Relaxed structures from a DFT study of a Ga dangling bond (backed by two As and one O) near the interface of Al2O3 on Ga-terminated GaAs(001)

They can include metastable forms and reference structures, such as a clean host or a free molecule. Learned potentials proposed many of the starting structures, and made any amorphous part.

A reaction's end (Al56As48FGa56HO95), relaxed in r2SCAN:
257
Lattice="11.3358 0 0 0 11.3358 0 -0.0466 0.1965 31.2178" pbc="T T T"
Ga 8.667 8.698 0.162
Ga 2.575 8.821 0.234
Ga 8.162 2.741 0.268
O 1.72 4.077 0.256
Ga 5.793 5.505 0.327
Ga 0.134 11.256 0.316
Ga 5.265 0.47 0.493
Ga 2.858 2.901 0.988
As 9.816 4.29 1.387
As 1.261 7.15 1.475
As 7.064 7.264 1.491
As 4.102 10.051 1.709
As 9.895 10.058 1.74
As 1.336 1.328 1.924
As 6.961 1.455 1.881
As 4.366 4.439 1.956
Ga 8.457 5.734 2.92
Ga 11.216 2.959 2.997
Ga 2.69 5.837 3.041
Ga 5.606 8.598 3.008
Ga 11.291 8.528 3.052
Ga 8.445 0.036 3.201
Ga 5.694 2.961 3.333
Ga 2.781 11.337 3.303
As 9.846 7.117 4.449
As 9.841 1.552 4.514
As 1.323 4.341 4.455
As 4.159 7.217 4.47
As 6.995 9.948 4.537
As 4.198 1.499 4.618
As 7.13 4.424 4.573
As 1.317 9.913 4.589
Ga 11.251 0.086 5.919
Ga 2.729 2.935 5.943
Ga 11.261 5.737 5.909
Ga 5.584 5.789 5.902
Ga 8.437 8.522 5.915
Ga 5.617 0.064 5.989
Ga 8.466 2.94 5.98
Ga 2.776 8.563 5.983
As 4.18 4.351 7.331
As 9.843 9.983 7.325
As 1.33 1.486 7.36
As 7.033 1.509 7.371
As 9.874 4.338 7.384
As 1.34 7.142 7.363
As 7 7.156 7.367
As 4.182 9.99 7.388
Ga 2.754 0.068 8.789
Ga 8.448 0.065 8.758
Ga 5.58 2.918 8.767
Ga 11.255 2.896 8.79
Ga 2.772 5.747 8.771
Ga 8.418 5.728 8.782
Ga 5.599 8.579 8.797
Ga 11.264 8.586 8.772
As 4.182 1.481 10.19
As 9.842 1.465 10.21
As 1.353 4.319 10.158
As 6.998 4.316 10.213
As 4.165 7.176 10.21
As 9.827 7.169 10.18
As 1.346 9.986 10.228
As 7.035 10.003 10.18
Ga 8.383 2.845 11.625
Ga 2.735 2.893 11.57
Ga 11.278 5.75 11.551
Ga 5.592 5.771 11.618
Ga 8.422 8.585 11.616
Ga 5.62 11.395 11.601
Ga 11.272 0.077 11.652
Ga 2.76 8.572 11.681
As 4.132 4.324 12.949
As 9.865 4.299 12.921
As 6.973 1.437 13.104
As 1.363 1.515 13.053
As 1.315 7.106 13.054
As 6.965 7.234 13.052
As 4.238 10.007 13.058
As 9.863 9.957 13.052
Ga 8.466 5.747 14.253
Ga 2.873 0.15 14.444
Ga 5.45 2.912 14.403
Ga 11.247 2.963 14.427
Ga 2.751 5.66 14.444
Ga 11.295 8.571 14.499
Ga 8.412 11.288 14.494
Ga 5.523 8.575 14.619
As 6.982 4.385 15.578
As 9.853 1.463 15.791
As 9.818 7.032 15.823
As 1.573 9.95 15.778
As 1.313 4.3 15.944
As 3.952 7.143 15.93
As 4.088 1.639 16.003
As 7.065 9.937 16.094
Ga 8.228 2.861 16.911
Ga 0.205 0.172 16.969
Ga 5.667 5.837 16.983
Ga 5.807 0.403 17.217
Ga 0.145 5.976 17.327
Ga 8.209 8.018 17.352
Ga 2.311 2.732 17.614
Ga 2.624 8.599 17.717
O 6.991 1.772 17.904
O 0.885 7.684 17.898
O 6.667 7.118 17.953
F 5.005 4.429 18.145
O 1.252 1.229 18.181
O 8.714 3.701 18.446
O 11.151 10.402 18.427
O 4.32 8.422 18.617
O 4.79 11.222 18.676
Al 11.09 8.699 18.816
O 11.231 5.106 18.931
O 9.416 8.005 18.865
O 2.684 3.895 19.009
O 2.311 9.987 19.216
Al 7.541 2.439 19.528
Al 5.818 7.628 19.544
Al 1.103 11.295 19.559
Al 10.024 3.88 19.68
Al 4.025 9.765 19.78
Al 4.399 4.098 19.917
Al 5.213 0.802 20.079
Al 1.373 4.76 20.11
O 6.459 3.773 20.159
O 4.92 6.1 20.155
O 6.922 0.757 20.321
O 9.137 2.311 20.311
O 1.882 6.62 20.267
O 0.311 3.18 20.357
O 7.348 6.914 20.405
O 6.082 9.314 20.427
O 4.343 2.253 20.6
Al 8.885 7.69 20.595
O -0.022 8.607 20.589
Al 7.271 5.202 20.833
O 10.9 11.287 20.771
O 9.078 4.931 20.869
O 1.858 0.898 20.986
Al 3.474 6.689 21.019
O 3.842 8.453 21.147
O 8.739 9.371 21.121
O 3.137 4.69 21.232
Al 7.336 10.511 21.201
O 4.286 11.037 21.166
Al 9.748 1.137 21.358
Al 0.591 7.087 21.409
Al 10.404 9.811 21.597
Al 0.903 2.221 21.659
O 0.342 5.304 21.665
Al 3.401 1.228 21.785
O 9.903 7.145 22.059
O 8.578 0.25 22.228
Al 5.025 9.288 22.237
Al 10.021 5.269 22.401
O 6.794 5.245 22.548
O 10.783 1.846 22.627
O 2.189 2.76 22.783
O 6.474 10.342 22.839
O 3.562 6.563 22.901
Al 3.013 4.496 22.989
O 1.065 7.702 23.016
O 6.043 7.889 23.028
O 6.692 2.122 23.261
O 9.039 3.864 23.319
Al 5.407 6.201 23.322
O 10.759 9.705 23.329
O 3.996 0.877 23.434
Al 7.243 3.81 23.508
O 4.655 4.382 23.605
O 3.73 9.421 23.591
Al 7.667 0.363 23.754
Al 10.664 7.632 23.829
Al 2.666 7.926 23.781
Al 9.857 2.465 24.007
O 10.655 5.837 24.034
Al 7.143 8.875 24.082
O 1.503 0.712 24.266
Al 5.344 1.634 24.264
Al 3.088 10.916 24.438
O 2.064 4.45 24.535
Al 0.389 10.693 24.471
Al 1.563 2.595 24.596
O 8.251 10.203 24.567
O 8.782 7.821 24.683
O 8.773 1.406 24.845
O 11.18 3.099 24.955
O 1.771 9.716 25.017
O 5.302 6.297 25.076
O 6.427 0.512 25.208
O 6.822 4.219 25.159
Al 5.009 4.465 25.396
Al 10.876 4.812 25.404
O 4.685 2.66 25.51
O 2.34 7.198 25.46
Al 9.489 9.397 25.502
O 11.03 8.185 25.572
O 6.117 8.966 25.618
O 10.614 10.795 25.824
O 3.993 11.408 25.924
Al 2.259 5.471 25.996
Al 1.348 8.479 26.222
O 9.397 5.135 26.336
Al 5.857 7.345 26.34
Al 7.796 1.163 26.419
O 2.039 2.319 26.366
Al 5.65 10.536 26.364
Al 8.967 7.109 26.499
Al 3.712 1.74 26.598
O 3.763 4.876 26.647
Al 7.607 4.578 26.712
O 0.644 5.241 26.73
O 7.344 6.514 26.816
O 7.93 2.792 27.047
O 8.882 8.922 27.096
O 4.618 7.239 27.588
Al 10.547 11.099 27.554
O 6.683 11.502 27.613
O 9.08 0.691 27.807
Al 0.873 2.31 27.762
O 6.062 4.534 27.806
O 2.093 9.023 27.753
O 4.831 9.847 27.842
O 0.71 0.566 28.017
O 10.683 3.17 27.986
O 9.954 6.925 27.993
Al 10.408 5.182 28.1
O 4.356 1.686 28.216
Al 4.522 5.542 28.264
Al 9.024 2.661 28.435
Al 3.75 8.545 28.389
O 11.013 9.711 28.514
O 8.644 4.521 28.762
Al 9.664 8.555 28.763
Al 4.841 11.322 28.768
Al 1.43 10.36 28.915
O 1.866 2.843 29.117
O 3.068 5.365 29.15
Al 7.699 11.46 29.218
Al 6.966 4.868 29.296
O 3.03 11.295 29.291
Al 3.141 1.723 29.532
O 0.114 5.356 29.579
O 5.708 6.054 29.735
O 8.428 9.845 29.714
Al 1.724 4.575 29.799
O 8.293 1.85 29.883
O 3.517 8.482 30.068
O 6.014 11.454 30.087
H 10.784 0.965 30.4
O 9.788 7.726 30.469
O 1.178 10.146 30.704
O 6.901 4.22 30.928
O 3.939 1.97 31.06
Ga 10.862 6.26 31.138

A reaction's end (Al56As48FGa56H3O95), relaxed in HSE06:
259
Lattice="11.3358 0 0 0 11.3358 0 -0.0466 0.1965 31.2178" pbc="T T T"
Ga 8.683 8.688 0.144
O 1.72 4.065 0.237
Ga 2.59 8.827 0.225
Ga 8.175 2.747 0.26
Ga 5.812 5.514 0.313
Ga 0.151 11.258 0.296
Ga 5.278 0.479 0.482
Ga 2.871 2.903 0.964
As 9.821 4.307 1.377
As 1.263 7.166 1.462
As 7.073 7.283 1.475
As 4.107 10.072 1.701
As 9.898 10.073 1.718
As 1.34 1.343 1.908
As 6.963 1.481 1.876
As 4.368 4.461 1.932
Ga 8.466 5.765 2.901
Ga 11.23 2.99 2.97
Ga 2.697 5.865 3.016
Ga 5.62 8.629 2.986
Ga 11.299 8.557 3.033
Ga 8.458 0.064 3.177
Ga 2.791 0.032 3.29
Ga 5.699 2.999 3.317
As 1.327 4.381 4.431
As 9.847 7.158 4.428
As 4.163 7.259 4.437
As 9.847 1.596 4.483
As 7 9.991 4.514
As 4.2 1.545 4.597
As 7.132 4.472 4.552
As 1.317 9.952 4.569
Ga 11.258 0.141 5.888
Ga 2.734 2.987 5.917
Ga 8.475 2.99 5.947
Ga 5.589 5.85 5.872
Ga 11.269 5.788 5.88
Ga 8.446 8.576 5.89
Ga 5.628 0.12 5.958
Ga 2.787 8.61 5.951
As 1.327 1.55 7.33
As 7.037 1.575 7.34
As 4.179 4.422 7.294
As 1.344 7.202 7.329
As 7 7.225 7.339
As 9.845 10.049 7.294
As 4.184 10.054 7.349
As 9.874 4.4 7.351
Ga 2.76 0.138 8.745
Ga 8.456 0.14 8.726
Ga 5.593 3.01 8.721
Ga 2.769 5.813 8.74
Ga 8.423 5.803 8.744
Ga 11.279 8.662 8.73
Ga 11.255 2.967 8.757
Ga 5.606 8.663 8.762
As 4.178 1.586 10.121
As 1.337 4.401 10.131
As 9.838 7.251 10.128
As 7.033 10.096 10.149
As 9.836 1.552 10.18
As 7.004 4.405 10.181
As 4.164 7.258 10.16
As 1.349 10.07 10.19
Ga 5.634 0.216 11.532
Ga 2.725 2.968 11.523
Ga 11.261 5.837 11.525
Ga 11.276 0.172 11.61
Ga 8.394 2.95 11.602
Ga 5.592 5.872 11.569
Ga 2.766 8.65 11.628
Ga 8.441 8.671 11.555
As 4.121 4.419 12.882
As 9.857 4.404 12.927
As 4.236 10.156 12.938
As 1.347 1.617 13.021
As 1.307 7.202 13.011
As 6.999 7.314 12.991
As 9.855 10.058 12.991
As 6.961 1.586 13.081
Ga 8.424 5.81 14.287
Ga 8.436 0.102 14.42
Ga 2.871 0.239 14.374
Ga 5.405 3.055 14.392
Ga 11.273 3.091 14.431
Ga 2.711 5.703 14.378
Ga 11.251 8.649 14.438
Ga 5.65 8.836 14.424
As 4.063 7.342 15.578
As 9.837 1.606 15.743
As 6.923 4.479 15.682
As 1.502 10.063 15.69
As 9.796 7.136 15.794
As 4.044 1.73 15.921
As 1.325 4.419 16.002
As 7.112 10.117 16.021
Ga 5.822 6.327 16.803
Ga 0.14 0.267 16.924
Ga 8.241 2.942 17.02
Ga 5.791 0.557 17.158
Ga 2.631 8.459 17.238
Ga 0.045 6.079 17.36
Ga 8.357 8.307 17.358
Ga 2.328 2.746 17.636
O 0.928 7.734 17.833
O 7.079 1.77 17.958
H 4.53 5.176 17.959
O 6.705 7.484 17.969
O 1.238 1.258 18.147
O 8.93 4.018 18.242
H 4.352 5.895 18.153
F 4.81 3.349 18.351
O 10.969 10.57 18.359
O 4.693 11.277 18.447
O 3.82 8.485 18.595
O 9.565 8.214 18.792
Al 0.045 8.91 18.873
O 11.166 5.253 18.998
O 2.546 3.768 19.187
Al 9.916 3.883 19.649
O 1.67 9.872 19.557
Al 0.86 11.455 19.571
Al 7.283 2.184 19.697
Al 6.215 7.649 19.732
Al 5.048 0.378 20.025
Al 4.363 3.559 20.016
Al 1.207 4.713 20.031
Al 3.29 9.381 19.981
O 8.985 2.22 20.138
O 0.15 3.111 20.258
O 6.417 3.66 20.266
O 5.251 6.296 20.289
O 7.704 6.848 20.332
O 6.753 0.55 20.356
O 1.955 6.406 20.388
Al 9.213 7.717 20.536
O 11.159 8.427 20.64
O 6.126 9.216 20.576
O 4.328 1.895 20.675
Al 7.238 5.18 20.84
O 10.778 11.269 20.777
O 1.723 0.955 20.975
O 9.039 4.751 20.958
Al 3.633 6.447 21.026
O 3.992 10.736 21.085
O 8.764 9.302 21.232
Al 9.662 1.173 21.309
O 3.605 4.572 21.285
O 3.695 8.249 21.276
Al 7.351 10.416 21.299
Al 0.608 6.924 21.481
Al 0.841 2.325 21.645
O 0.356 5.117 21.706
Al 10.41 9.798 21.656
Al 3.272 1.035 21.804
O 9.978 6.995 22.117
O 8.519 0.267 22.217
Al 4.996 9.171 22.213
Al 9.995 5.152 22.445
O 10.707 1.898 22.567
O 6.831 5.226 22.574
O 2.193 2.746 22.747
O 6.422 10.286 22.882
Al 3.167 4.405 23.012
O 3.601 6.382 22.955
O 1.091 7.609 23.042
O 6.029 7.823 23.055
O 6.694 2.062 23.298
O 4.007 0.747 23.401
O 9.005 3.821 23.411
Al 5.456 6.12 23.373
O 10.818 9.698 23.35
Al 7.199 3.77 23.541
O 3.722 9.313 23.61
O 4.783 4.268 23.687
Al 2.715 7.784 23.747
Al 7.669 0.333 23.783
Al 10.689 7.509 23.863
Al 9.846 2.421 24.029
O 10.705 5.726 24.065
Al 7.117 8.846 24.078
O 1.527 0.676 24.223
Al 5.33 1.552 24.263
O 2.163 4.358 24.541
O 8.275 10.135 24.516
Al 0.422 10.666 24.505
Al 3.112 10.819 24.456
Al 1.594 2.549 24.586
O 8.835 7.755 24.696
O 8.789 1.341 24.872
O 11.206 3.026 24.95
O 5.337 6.234 25.121
O 1.79 9.722 25.092
O 6.447 0.454 25.226
O 6.861 4.167 25.213
Al 10.898 4.724 25.439
O 4.696 2.577 25.525
Al 5.066 4.391 25.477
O 2.367 7.139 25.453
Al 9.522 9.347 25.469
O 11.072 8.136 25.57
O 6.146 8.919 25.64
O 10.617 10.76 25.827
O 4.026 11.348 25.916
Al 2.297 5.405 25.986
Al 1.387 8.427 26.22
Al 7.806 1.127 26.439
O 2.047 2.242 26.364
O 9.435 5.088 26.367
Al 5.892 7.297 26.365
Al 5.677 10.488 26.382
Al 9 7.08 26.501
Al 3.715 1.667 26.601
Al 7.652 4.542 26.746
O 3.785 4.823 26.677
O 0.691 5.163 26.728
O 7.385 6.479 26.844
O 7.948 2.748 27.07
O 8.921 8.894 27.081
O 4.636 7.21 27.596
Al 10.549 11.052 27.556
O 6.701 11.464 27.624
O 9.092 0.656 27.825
Al 0.883 2.268 27.759
O 6.073 4.505 27.807
O 2.11 8.97 27.766
O 4.85 9.813 27.855
O 0.712 0.526 28.016
O 10.696 3.133 27.995
O 9.981 6.894 27.992
Al 10.415 5.148 28.104
O 4.37 1.64 28.212
Al 4.532 5.517 28.273
Al 9.044 2.62 28.445
Al 3.768 8.513 28.401
O 11.032 9.675 28.517
O 8.649 4.491 28.755
Al 9.685 8.524 28.753
Al 4.855 11.287 28.777
Al 1.442 10.327 28.906
O 1.882 2.815 29.102
O 3.085 5.345 29.165
Al 7.717 11.437 29.22
Al 6.975 4.855 29.29
O 3.042 11.267 29.283
Al 3.152 1.693 29.52
O 0.124 5.331 29.572
O 5.725 6.04 29.723
O 8.439 9.822 29.703
Al 1.734 4.551 29.781
O 8.313 1.831 29.896
O 3.546 8.47 30.08
O 6.03 11.437 30.09
H 10.8 0.97 30.379
O 9.799 7.709 30.46
O 1.194 10.143 30.696
O 6.921 4.229 30.924
O 3.944 1.962 31.044
Ga 10.882 6.25 31.123

A reaction's end (Al56As48FGa56H3O95), relaxed in HSE06 under constraints:
259
Lattice="11.3358 0 0 0 11.3358 0 -0.0466 0.1965 31.2178" pbc="T T T"
Ga 8.673 8.701 0.157
Ga 2.578 8.831 0.234
Ga 8.17 2.754 0.261
O 1.726 4.079 0.254
Ga 5.809 5.508 0.322
Ga 0.14 11.262 0.314
Ga 5.273 0.482 0.492
Ga 2.869 2.909 0.98
As 9.82 4.305 1.382
As 1.262 7.162 1.468
As 7.072 7.278 1.48
As 4.107 10.067 1.704
As 9.898 10.069 1.734
As 1.342 1.341 1.917
As 6.968 1.478 1.877
As 4.374 4.457 1.948
Ga 8.469 5.758 2.907
Ga 11.229 2.986 2.978
Ga 2.7 5.862 3.024
Ga 11.304 8.55 3.043
Ga 5.62 8.622 2.991
Ga 8.459 0.062 3.188
Ga 2.795 0.024 3.295
Ga 5.708 2.989 3.327
As 1.336 4.369 4.435
As 9.856 7.144 4.433
As 4.172 7.247 4.445
As 9.855 1.586 4.492
As 7.007 9.978 4.518
As 4.21 1.53 4.601
As 7.145 4.46 4.557
As 1.328 9.94 4.575
Ga 11.27 0.127 5.893
Ga 2.745 2.971 5.919
Ga 5.603 5.835 5.877
Ga 11.28 5.774 5.886
Ga 8.456 8.561 5.892
Ga 5.637 0.102 5.965
Ga 8.487 2.979 5.957
Ga 2.799 8.597 5.959
As 1.347 1.529 7.334
As 7.051 1.555 7.341
As 4.2 4.397 7.292
As 1.362 7.181 7.333
As 7.019 7.205 7.342
As 9.862 10.028 7.294
As 9.893 4.382 7.359
As 4.202 10.033 7.359
Ga 8.473 0.118 8.721
Ga 5.607 2.982 8.727
Ga 2.796 5.787 8.735
Ga 11.297 8.64 8.731
Ga 2.779 0.117 8.754
Ga 11.279 2.946 8.761
Ga 8.443 5.785 8.751
Ga 5.626 8.637 8.77
As 4.201 1.553 10.134
As 1.379 4.369 10.129
As 9.866 7.228 10.135
As 7.06 10.071 10.147
As 9.86 1.522 10.172
As 7.021 4.379 10.177
As 4.192 7.22 10.162
As 1.372 10.038 10.191
Ga 5.658 0.174 11.543
Ga 2.758 2.939 11.541
Ga 11.315 5.816 11.513
Ga 11.295 0.139 11.603
Ga 8.415 2.921 11.585
Ga 5.615 5.833 11.583
Ga 2.793 8.611 11.625
Ga 8.468 8.652 11.558
As 4.155 4.378 12.909
As 9.908 4.368 12.881
As 4.271 10.088 12.942
As 1.366 1.571 13.019
As 1.351 7.167 13.023
As 7.029 7.29 12.983
As 9.889 10.031 13.004
As 6.995 1.555 13.07
Ga 8.507 5.8 14.222
Ga 2.869 0.148 14.349
Ga 5.459 3.011 14.415
Ga 11.274 3.045 14.41
Ga 2.752 5.671 14.41
Ga 11.304 8.626 14.447
Ga 8.457 11.416 14.417
Ga 5.664 8.76 14.459
As 7.01 4.518 15.595
As 4.157 7.23 15.648
As 1.558 9.997 15.739
As 9.871 1.566 15.766
As 9.832 7.124 15.784
As 4.061 1.612 15.878
As 1.313 4.36 15.971
As 7.151 10.076 16.007
Ga 0.189 0.226 16.947
Ga 8.19 2.914 16.913
F 4.152 4.231 16.888
Ga 5.868 6.197 16.979
Ga 5.768 0.44 17.143
Ga 0.091 6.052 17.319
Ga 2.746 8.353 17.278
Ga 8.395 8.292 17.361
Ga 2.375 2.699 17.566
H 4.579 4.763 17.61
O 6.95 1.79 17.858
O 1.004 7.671 17.867
O 6.743 7.574 17.954
O 1.256 1.252 18.175
H 5.271 5.439 18.274
O 11.009 10.537 18.391
O 8.579 3.717 18.493
O 4.68 11.249 18.497
O 3.965 8.437 18.646
O 9.631 8.154 18.788
O 11.151 5.087 18.897
Al 0.104 8.874 18.873
O 2.784 3.719 19.137
Al 7.421 2.374 19.512
O 1.765 9.881 19.523
Al 0.902 11.437 19.59
Al 9.886 3.854 19.707
Al 6.112 7.721 19.669
Al 5.152 0.42 20.031
Al 1.216 4.696 20.031
Al 3.398 9.439 19.952
O 6.225 3.726 20.087
Al 4.335 3.598 20.201
O 6.851 0.62 20.296
O 9.029 2.235 20.277
O 0.23 3.117 20.304
O 7.626 6.918 20.296
O 5.262 6.317 20.41
O 1.945 6.397 20.364
Al 9.15 7.731 20.512
O 11.224 8.454 20.645
O 6.109 9.268 20.571
O 4.359 1.906 20.697
Al 7.069 5.288 20.79
O 10.822 11.271 20.811
O 8.943 4.818 20.918
O 1.762 0.94 21.021
Al 3.603 6.498 21.064
O 4.073 10.766 21.099
O 8.775 9.348 21.157
O 3.69 8.293 21.279
Al 7.363 10.461 21.277
Al 9.678 1.133 21.381
O 3.491 4.607 21.359
Al 0.609 6.96 21.47
O 0.26 5.191 21.636
Al 10.423 9.779 21.642
Al 0.855 2.287 21.704
Al 3.329 0.97 21.791
O 9.909 7.066 22.106
Al 5.004 9.197 22.23
O 8.522 0.245 22.262
Al 9.92 5.216 22.41
O 6.749 5.204 22.545
O 10.718 1.876 22.622
O 2.126 2.814 22.824
O 6.429 10.307 22.878
O 3.561 6.438 22.986
O 1.069 7.62 23.047
Al 3.085 4.458 23.095
O 6.018 7.841 23.074
O 6.658 2.09 23.291
O 3.983 0.778 23.421
O 8.986 3.839 23.372
Al 5.415 6.143 23.393
O 10.785 9.686 23.354
Al 7.191 3.785 23.532
O 3.709 9.354 23.619
O 4.709 4.307 23.727
Al 7.637 0.338 23.795
Al 10.651 7.552 23.849
Al 2.678 7.841 23.786
Al 9.819 2.453 24.041
O 10.654 5.764 24.036
Al 7.112 8.853 24.103
O 1.5 0.688 24.256
Al 5.307 1.591 24.277
Al 0.391 10.675 24.501
Al 3.081 10.849 24.475
Al 1.545 2.578 24.62
O 2.075 4.422 24.599
O 8.243 10.162 24.563
O 8.79 7.784 24.703
O 8.754 1.371 24.872
O 11.163 3.061 24.978
O 5.326 6.258 25.141
O 1.759 9.711 25.07
O 6.412 0.479 25.229
O 6.851 4.194 25.2
Al 10.89 4.778 25.422
Al 5.054 4.418 25.508
O 2.339 7.171 25.487
Al 9.492 9.365 25.494
O 4.684 2.603 25.552
O 11.032 8.144 25.578
O 6.121 8.94 25.654
O 10.601 10.769 25.835
O 3.991 11.372 25.934
Al 2.265 5.449 26.041
Al 1.343 8.45 26.238
Al 7.783 1.144 26.441
O 2.024 2.271 26.383
O 9.418 5.122 26.354
Al 5.879 7.321 26.385
Al 5.652 10.511 26.388
Al 8.986 7.095 26.514
Al 3.692 1.692 26.618
Al 7.643 4.564 26.742
O 3.759 4.847 26.694
O 0.645 5.213 26.755
O 7.37 6.5 26.861
O 7.928 2.768 27.066
O 8.897 8.906 27.101
O 4.619 7.232 27.61
Al 10.532 11.069 27.564
O 6.684 11.482 27.625
O 9.074 0.673 27.822
Al 0.862 2.285 27.782
O 6.047 4.524 27.79
O 2.087 8.999 27.771
O 4.828 9.835 27.861
O 0.693 0.542 28.029
O 10.679 3.152 28.005
O 9.967 6.911 28.005
Al 10.416 5.169 28.099
O 4.35 1.659 28.227
Al 4.505 5.54 28.285
Al 9.024 2.642 28.442
Al 3.745 8.535 28.404
O 11.014 9.69 28.522
O 8.623 4.509 28.737
Al 9.668 8.539 28.767
Al 4.834 11.305 28.788
Al 1.422 10.344 28.921
O 1.866 2.83 29.122
O 3.042 5.381 29.154
Al 7.701 11.451 29.222
Al 6.951 4.858 29.28
O 3.022 11.283 29.297
Al 3.135 1.707 29.539
O 0.103 5.337 29.587
O 5.693 6.03 29.73
O 8.427 9.838 29.715
Al 1.715 4.567 29.799
O 8.3 1.846 29.893
O 3.527 8.484 30.081
O 6.018 11.449 30.093
H 10.787 0.976 30.399
O 9.788 7.724 30.471
O 1.178 10.147 30.707
O 6.918 4.235 30.918
O 3.94 1.97 31.056
Ga 10.865 6.262 31.134
